Relaxed surfaces of ZrTi3Si4 (Pmmn)

Miller indices refer to the conventional cell with roughly a = 3.6 Å, b = 3.6 Å, c = 19.1 Å. A slab's termination, or an adsorbate's site, needn't be the most stable one. Unless it was free, the lattice is the bulk crystal's, which may come from another functional.

A (001) slab (8 Si, 6 Ti and 2 Zr atoms), relaxed in RPBE with the first 8 atoms held:
16
Lattice="3.6328 0 0 0 3.6744 0 0 0 32.1484" pbc="T T F"
Ti 2.725 2.756 12.196
Si 0.908 0.919 12.742
Si 0.908 2.756 14.319
Ti 2.725 0.919 14.864
Ti 0.908 2.756 16.892
Si 2.725 0.919 17.434
Si 2.725 2.756 19.007
Zr 0.908 0.919 19.732
Ti 0.908 2.756 7.701
Si 2.725 0.919 7.815
Si 2.725 2.756 9.617
Ti 0.908 0.919 10.132
Zr 2.725 2.756 21.821
Si 0.908 0.919 22.553
Si 0.908 2.756 24.352
Ti 2.725 0.919 24.474

A (001) slab with C added as an adsorbate (1 C, 16 Si, 12 Ti and 4 Zr atoms), relaxed in RPBE with the first 24 atoms held:
33
Lattice="3.6328 3.6744 0 -3.6328 3.6744 0 0 0 32.1484" pbc="T T F"
Ti -2.725 2.756 6.451
Ti 0.908 2.756 6.451
Si -0.908 0.919 6.565
Si -0.908 4.593 6.565
Si -0.908 2.756 8.367
Si 2.725 2.756 8.367
Ti 0.908 0.919 8.882
Ti 0.908 4.593 8.882
Ti -0.908 2.756 10.946
Ti 2.725 2.756 10.946
Si 0.908 0.919 11.492
Si 0.908 4.593 11.492
Si -2.725 2.756 13.069
Si 0.908 2.756 13.069
Ti -0.908 0.919 13.614
Ti -0.908 4.593 13.614
Ti -2.725 2.756 15.642
Ti 0.908 2.756 15.642
Si -0.908 0.919 16.184
Si -0.908 4.593 16.184
Si -0.908 2.756 17.757
Si 2.725 2.756 17.757
Zr 0.908 0.919 18.482
Zr 0.908 4.593 18.482
Zr 2.725 2.762 20.542
Zr -0.908 2.765 20.619
Si 0.907 0.926 21.296
Si 0.909 4.6 21.296
Si -2.689 2.762 23.167
Si 0.873 2.762 23.167
Ti 2.725 4.426 23.222
Ti -0.908 4.772 23.22
C -0.908 2.762 23.54

A (001) slab with C added as an adsorbate (1 C, 16 Si, 12 Ti and 4 Zr atoms), relaxed in RPBE with the first 24 atoms held:
33
Lattice="3.6328 3.6744 0 -3.6328 3.6744 0 0 0 32.1484" pbc="T T F"
Ti -0.908 0.919 6.425
Ti -0.908 4.593 6.425
Si -2.725 2.756 6.547
Si 0.908 2.756 6.547
Si 0.908 0.919 8.345
Si 0.908 4.593 8.345
Zr -0.908 2.756 9.078
Zr 2.725 2.756 9.078
Zr 0.908 0.919 11.166
Zr 0.908 4.593 11.166
Si -0.908 2.756 11.891
Si 2.725 2.756 11.891
Si -0.908 0.919 13.464
Si -0.908 4.593 13.464
Ti -2.725 2.756 14.007
Ti 0.908 2.756 14.007
Ti -0.908 0.919 16.035
Ti -0.908 4.593 16.035
Si -2.725 2.756 16.579
Si 0.908 2.756 16.579
Si 0.908 0.919 18.157
Si 0.908 4.593 18.157
Ti -0.908 2.756 18.702
Ti 2.725 2.756 18.702
Ti 0.908 0.918 20.716
Ti 0.908 4.593 20.82
Si -0.908 2.756 21.282
Si 2.725 2.756 21.282
Ti 0.908 2.579 23.206
Ti -2.725 2.932 23.206
Si -0.872 4.593 23.161
Si 2.689 4.593 23.161
C 0.908 4.593 23.52
